Relaxed structures: Pnma Ca2Ge(011) on I-42m Cu2HgGeS4(110)

1 cell of Ca2Ge(011) on 2 of Cu2HgGeS4(110), with [100] along [1-10]; the film is strained by +2.3% and +2.0% in the plane and −1.2% along its normal. The learned potential PET-MAD placed the film on the substrate, for up to three pairs of terminations. DFT then relaxed up to 6 Å on each side of the interface, with the rest of the substrate held and the rest of the film rigid, and the same atoms of each slab alone.

The interface (48 Ca, 24 Cu, 36 Ge, 12 Hg and 48 S atoms), relaxed in r2SCAN+rVV10:
168
Lattice="4.6348 6.2309 0 -8.3767 6.2309 0 0 0 61.44" pbc="T T F"
S -0.852 0.709 6.876
S -2.723 6.94 6.876
Cu -4.664 6.711 7.663
Cu 1.842 6.712 7.663
S -1.59 4.013 8.756
Ge -1.927 6.239 8.756
Ge 4.579 6.239 8.756
S -3.461 10.244 8.756
S -6.252 6.873 9.053
S 0.254 6.873 9.053
Hg -3.766 3.097 9.275
Hg -5.637 9.328 9.275
S -1.092 0.829 10.623
S -2.963 7.06 10.623
Cu -1.001 3.138 10.785
Cu -2.872 9.368 10.785
Cu -5.051 6.194 10.905
Cu 1.454 6.194 10.905
S 1.155 3.945 11.049
S -0.716 10.176 11.049
Hg 0 0 12.79
Ge -4.188 3.115 12.79
Ge 2.317 3.115 12.79
S -2.01 3.673 12.79
Hg -1.871 6.231 12.79
S -5.967 7.1 12.79
S 0.539 7.1 12.79
S -3.881 9.904 12.79
S -5.324 3.96 14.537
S 1.182 3.96 14.537
Cu -0.936 3.115 14.731
Cu -5.124 6.231 14.731
Cu 1.382 6.231 14.731
Cu -2.806 9.346 14.731
S -1.135 0.844 14.925
S -3.006 7.075 14.925
Ge 0 0 16.672
Hg -4.188 3.115 16.672
Hg 2.317 3.115 16.672
S -1.779 3.984 16.672
Ge -1.871 6.231 16.672
S -6.199 6.789 16.672
S 0.307 6.789 16.672
S -3.65 10.215 16.672
S -1.135 0.844 18.42
S -3.006 7.075 18.42
Cu -0.936 3.115 18.614
Cu -5.124 6.231 18.614
Cu 1.382 6.231 18.614
Cu -2.806 9.346 18.614
S -5.323 3.96 18.808
S 1.182 3.96 18.808
Hg 0 0 20.555
Ge -4.188 3.115 20.555
Ge 2.317 3.115 20.555
S -2.01 3.673 20.555
Hg -1.871 6.231 20.555
S -5.967 7.1 20.555
S 0.539 7.1 20.555
S -3.881 9.904 20.555
S -5.323 3.96 22.303
S 1.182 3.96 22.303
Cu -0.936 3.115 22.497
Cu -5.124 6.231 22.497
Cu 1.382 6.231 22.497
Cu -2.806 9.346 22.497
S -1.135 0.844 22.691
S -3.006 7.075 22.691
Ge 0 0 24.438
Hg -4.188 3.115 24.438
Hg 2.317 3.115 24.438
S -1.779 3.984 24.438
Ge -1.871 6.231 24.438
S -6.199 6.789 24.438
S 0.307 6.789 24.438
S -3.65 10.215 24.438
S -3.021 7.079 26.14
Cu -5.105 6.186 26.334
S 3.564 7.018 26.288
Cu -1.007 3.079 26.411
S 1.07 4.03 26.394
Cu 1.41 6.284 26.398
Cu -2.798 9.36 26.405
S -5.293 3.946 26.608
Ge 2.228 3.178 28.065
S -6.023 7.18 28.156
S 0.408 7.038 28.337
Ge 0.505 9.25 28.286
S -4.003 10.04 28.274
S -1.946 3.551 28.476
Hg -2.603 7.284 28.73
Hg -0.153 0.166 28.832
S 1.217 4.018 29.882
Cu -0.472 2.444 30.005
S -0.672 10.019 30.171
Ca -1.262 5.363 30.524
Ca -4.917 6.622 30.655
Ca 1.758 7.165 30.768
Cu -2.246 8.572 30.963
Ca -4.79 10.383 31.078
Ge 0.151 0.659 31.585
Ge -3.759 3.898 31.971
Ge 0.647 5.322 32.926
Ge -3.558 8.389 32.889
Ca -1.224 2.999 33.01
Ca -1.926 10.949 32.964
Ca -0.179 7.964 33.989
Ca -6.327 8.413 33.98
Ca -3.349 5.742 34.465
Ca 3.167 5.9 34.508
Ca -0.068 4.866 35.716
Ca -3.314 9.242 35.707
Ge -2.077 2.55 35.789
Ge -6.305 5.617 35.788
Ge 2.484 3.914 36.935
Ge -1.666 7.083 36.935
Ca 0.441 1.57 37.109
Ca -4.642 3.474 37.106
Ca 1.748 6.73 38.162
Ca -4.589 6.974 38.164
Ca -1.518 4.333 38.764
Ca -3.213 10.804 38.762
Ca 1.835 3.508 39.818
Ca -1.459 7.831 39.818
Ge -0.208 1.16 39.99
Ge -4.435 4.227 39.989
Ge 0.203 5.692 41.136
Ge -4.023 8.754 41.136
Ca -2.773 2.083 41.307
Ca -6.066 6.411 41.31
Ca 3.617 5.339 42.363
Ca -2.72 5.584 42.365
Ca 0.352 2.942 42.965
Ca -1.344 9.414 42.963
Ca 0.41 6.441 44.02
Ca -4.672 8.348 44.019
Ge -2.566 2.836 44.19
Ge -6.715 6 44.191
Ge 2.072 4.302 45.337
Ge -2.154 7.364 45.337
Ca -0.904 0.693 45.508
Ca -4.197 5.02 45.511
Ca -0.851 4.194 46.567
Ca -2.89 10.18 46.564
Ca -6.156 7.783 47.166
Ca 0.526 8.024 47.165
Ca 2.279 5.05 48.221
Ca -2.803 6.958 48.221
Ge -0.697 1.446 48.391
Ge -4.846 4.61 48.393
Ge -0.285 5.973 49.538
Ge -4.435 9.142 49.539
Ca -2.328 3.63 49.713
Ca -7.411 5.534 49.709
Ca 1.087 2.82 50.81
Ca -1.02 8.726 50.812
Ca -4.285 6.627 51.276
Ca 2.163 6.551 51.282
Ca -1.241 5.319 52.519
Ca -4.085 10.24 52.513
Ge -3.02 2.938 52.604
Ge -6.949 6.401 52.598
Ge 1.473 4.424 53.629
Ge -2.456 7.903 53.637
Ca -0.457 2.099 53.913
Ca -5.414 4.188 53.909
Ca 0.458 7.143 54.571
Ca -5.352 8.089 54.565

The strained slab of Pnma Ca2Ge(011) alone (48 Ca and 24 Ge atoms), relaxed in r2SCAN+rVV10:
72
Lattice="4.6348 6.2309 0 -8.3767 6.2309 0 0 0 38.4" pbc="T T F"
Ca -5.378 6.641 7.325
Ca 1.841 7.599 7.324
Ca 3.065 4.302 7.947
Ca -1.869 6.416 7.947
Ge 0.096 0.621 8.264
Ge -3.831 4.088 8.264
Ge 0.685 5.568 9.258
Ge -3.765 8.332 9.258
Ca -1.118 3.202 9.355
Ca -2.017 10.739 9.355
Ca -6.446 8.139 10.578
Ca 0.102 8.191 10.577
Ca -3.44 5.695 11.055
Ca 3.305 6.014 11.053
Ca -0.024 4.919 12.156
Ca -3.347 9.197 12.158
Ge -2.063 2.542 12.325
Ge -6.291 5.609 12.323
Ge 2.498 3.906 13.47
Ge -1.653 7.075 13.471
Ca 0.454 1.562 13.645
Ca -4.629 3.466 13.642
Ca 1.762 6.722 14.697
Ca -4.576 6.967 14.7
Ca -1.504 4.325 15.3
Ca -3.199 10.797 15.298
Ca 1.849 3.5 16.354
Ca -1.446 7.823 16.354
Ge -0.194 1.152 16.526
Ge -4.422 4.219 16.525
Ge 0.216 5.684 17.672
Ge -4.01 8.746 17.672
Ca -2.76 2.076 17.843
Ca -6.053 6.403 17.846
Ca 3.631 5.332 18.899
Ca -2.707 5.576 18.901
Ca 0.365 2.934 19.501
Ca -1.33 9.406 19.499
Ca 0.424 6.433 20.555
Ca -4.659 8.34 20.555
Ge -2.553 2.829 20.726
Ge -6.702 5.992 20.727
Ge 2.085 4.294 21.873
Ge -2.141 7.356 21.873
Ca -0.891 0.685 22.044
Ca -4.184 5.013 22.047
Ca -0.838 4.186 23.102
Ca -2.877 10.172 23.1
Ca -6.142 7.775 23.702
Ca 0.539 8.016 23.7
Ca 2.293 5.043 24.756
Ca -2.789 6.95 24.756
Ge -0.684 1.438 24.927
Ge -4.832 4.602 24.928
Ge -0.271 5.965 26.074
Ge -4.422 9.135 26.075
Ca -2.315 3.622 26.248
Ca -7.398 5.526 26.245
Ca 1.1 2.812 27.345
Ca -1.006 8.718 27.348
Ca 2.176 6.543 27.818
Ca -4.272 6.619 27.812
Ca -4.072 10.232 29.048
Ge -3.007 2.93 29.139
Ca -1.228 5.311 29.055
Ge -6.936 6.393 29.134
Ge 1.486 4.416 30.165
Ge -2.442 7.895 30.173
Ca -0.443 2.091 30.449
Ca -5.4 4.181 30.445
Ca 0.472 7.135 31.107
Ca -5.339 8.082 31.101
